Relaxed structures: Im-3m Li(100) on Cmcm HfGe2(010)

5 cells of Li(100) on 4 of HfGe2(010), with [012] along [001]; the film is strained by −2.7% and −3.9% in the plane and +6.7% along its normal. The learned potential PET-MAD placed the film on the substrate, for up to three pairs of terminations. DFT then relaxed up to 6 Å on each side of the interface, with the rest of the substrate held and the rest of the film rigid, and the same atoms of each slab alone.

The interface (Ge32Hf16Li35), relaxed in r2SCAN+rVV10:
83
Lattice="7.4656 0 0 0 7.5595 0 0 0 38.4" pbc="T T F"
Ge 0.933 1.887 6.806
Ge 4.666 1.887 6.806
Ge 0.933 5.667 6.806
Ge 4.666 5.667 6.806
Hf 2.797 3.778 6.965
Hf 6.53 3.778 6.965
Hf 2.797 7.557 6.965
Hf 6.53 7.557 6.965
Ge 2.798 1.887 8.936
Ge 6.531 1.887 8.936
Ge 2.798 5.667 8.936
Ge 6.531 5.667 8.936
Hf 0.933 3.775 9.66
Hf 4.666 3.775 9.66
Hf 0.933 7.555 9.66
Hf 4.666 7.555 9.66
Ge 2.8 0 11.797
Ge 6.532 0 11.797
Ge 0.933 1.89 11.789
Ge 4.666 1.89 11.789
Ge 2.8 3.78 11.797
Ge 6.532 3.78 11.797
Ge 0.933 5.67 11.789
Ge 4.666 5.67 11.789
Hf 2.8 1.89 13.947
Hf 6.532 1.89 13.947
Hf 2.8 5.67 13.947
Hf 6.532 5.67 13.947
Ge 0.933 0 14.643
Ge 4.666 0 14.643
Ge 0.933 3.78 14.643
Ge 4.666 3.78 14.643
Ge 2.802 3.783 16.396
Ge 6.534 3.786 16.395
Ge 2.802 7.558 16.396
Ge 6.534 7.556 16.394
Hf 0.936 1.89 17.082
Hf 4.668 1.893 17.085
Hf 0.941 5.67 17.098
Hf 4.663 5.673 17.102
Ge 2.806 1.893 19.293
Ge 6.535 1.893 19.273
Ge 0.941 3.788 19.292
Ge 4.666 3.788 19.299
Ge 6.536 5.673 19.303
Ge 0.942 7.557 19.292
Ge 4.667 7.559 19.299
Ge 2.805 5.673 19.359
Li 6.552 0.007 21.143
Li 6.529 3.778 21.142
Li 2.809 0.037 21.234
Li 0.906 1.909 21.23
Li 2.795 3.755 21.234
Li 4.71 1.879 21.256
Li 0.926 5.686 21.372
Li 4.69 5.664 21.392
Li 2.815 1.905 23.721
Li 5.174 0.33 23.838
Li 0.596 0.517 23.807
Li 5 3.342 23.835
Li 0.47 3.45 23.793
Li 6.591 5.674 23.755
Li 2.792 5.722 23.968
Li 3.545 0.459 26.072
Li 6.532 1.971 26.072
Li 2.052 3.483 26.072
Li 5.038 4.995 26.072
Li 0.559 6.507 26.072
Li 1.303 1.22 27.873
Li 4.29 2.731 27.873
Li 7.276 4.243 27.873
Li 2.796 5.755 27.873
Li 5.783 7.267 27.873
Li 3.542 0.469 29.694
Li 6.528 1.981 29.694
Li 2.049 3.493 29.694
Li 5.035 5.005 29.694
Li 0.556 6.516 29.694
Li 1.299 1.227 31.642
Li 4.285 2.739 31.642
Li 7.271 4.251 31.642
Li 2.792 5.763 31.642
Li 5.778 7.275 31.642

The strained slab of Im-3m Li(100) alone (Li35), relaxed in r2SCAN+rVV10:
35
Lattice="7.4656 0 0 0 7.5595 0 0 0 25.6" pbc="T T F"
Li 1.314 1.268 7.002
Li 4.301 2.78 7.002
Li 7.288 4.293 7.002
Li 2.809 5.804 7.003
Li 5.794 7.316 7.005
Li 3.555 0.511 9.064
Li 6.542 2.023 9.063
Li 2.062 3.533 9.062
Li 5.049 5.045 9.064
Li 0.57 6.558 9.064
Li 1.316 1.264 11.016
Li 4.302 2.776 11.016
Li 7.289 4.287 11.016
Li 2.81 5.799 11.015
Li 5.796 7.311 11.015
Li 3.557 0.505 12.796
Li 6.543 2.017 12.796
Li 2.064 3.529 12.796
Li 5.05 5.041 12.796
Li 0.571 6.553 12.796
Li 1.315 1.265 14.598
Li 4.301 2.777 14.598
Li 7.288 4.289 14.598
Li 2.808 5.801 14.598
Li 5.795 7.313 14.598
Li 3.554 0.515 16.419
Li 6.54 2.027 16.419
Li 2.061 3.539 16.419
Li 5.047 5.05 16.419
Li 0.568 6.562 16.419
Li 1.311 1.273 18.367
Li 4.297 2.785 18.367
Li 7.283 4.297 18.367
Li 2.804 5.809 18.367
Li 5.79 7.321 18.367

The interface (Ge32Hf16Li35), relaxed in r2SCAN+rVV10:
83
Lattice="7.4656 0 0 0 7.5595 0 0 0 40.32" pbc="T T F"
Ge 2.803 0.011 7.392
Ge 6.535 0.011 7.392
Ge 0.933 1.896 7.373
Ge 4.665 1.896 7.373
Ge 2.803 3.79 7.392
Ge 6.535 3.79 7.392
Ge 0.933 5.676 7.373
Ge 4.665 5.676 7.373
Hf 2.8 1.889 9.68
Hf 6.532 1.889 9.68
Hf 2.8 5.669 9.68
Hf 6.532 5.669 9.68
Ge 0.933 3.778 10.041
Ge 4.666 3.778 10.041
Ge 0.933 7.558 10.041
Ge 4.666 7.558 10.041
Ge 2.8 0 11.935
Ge 6.532 0 11.935
Ge 2.8 3.78 11.935
Ge 6.532 3.78 11.935
Hf 0.933 1.89 12.631
Hf 4.666 1.89 12.631
Hf 0.933 5.67 12.631
Hf 4.666 5.67 12.631
Ge 0.933 0 14.781
Ge 4.666 0 14.781
Ge 2.8 1.89 14.789
Ge 6.532 1.89 14.789
Ge 0.933 3.78 14.781
Ge 4.666 3.78 14.781
Ge 2.8 5.67 14.789
Ge 6.532 5.67 14.789
Hf 2.8 0.003 16.926
Hf 2.798 3.776 16.926
Hf 6.53 3.821 16.943
Hf 6.532 7.517 16.944
Ge 0.967 1.892 17.709
Ge 4.629 1.888 17.71
Ge 1.019 5.67 17.807
Ge 4.577 5.668 17.809
Ge 6.529 1.89 19.463
Ge 6.527 5.67 19.723
Hf 0.971 3.841 19.829
Hf 4.589 3.82 19.827
Hf 1.004 7.518 19.82
Hf 4.617 7.5 19.831
Ge 2.795 1.891 19.877
Ge 2.793 5.669 20.968
Li 6.537 1.878 21.928
Li 3.071 0.475 22.274
Li 2.498 3.309 22.28
Li 5.154 5.362 22.27
Li 0.419 5.986 22.262
Li 2.785 5.673 23.862
Li 1.025 1.102 24.01
Li 4.557 2.669 23.987
Li 7.317 3.89 23.998
Li 5.721 7.447 24.01
Li 3.453 0.406 25.77
Li 2.122 3.372 25.763
Li 5.057 4.973 25.755
Li 0.51 6.354 25.758
Li 6.517 1.891 26.055
Li 1.292 1.132 27.587
Li 4.278 2.644 27.587
Li 7.264 4.156 27.587
Li 2.785 5.668 27.587
Li 5.771 7.18 27.587
Li 3.529 0.38 29.389
Li 6.515 1.892 29.389
Li 2.036 3.404 29.389
Li 5.022 4.916 29.389
Li 0.543 6.428 29.389
Li 1.288 1.141 31.21
Li 4.274 2.653 31.21
Li 7.261 4.165 31.21
Li 2.781 5.677 31.21
Li 5.768 7.189 31.21
Li 3.525 0.388 33.158
Li 6.511 1.9 33.158
Li 2.031 3.412 33.158
Li 5.018 4.923 33.158
Li 0.538 6.435 33.158
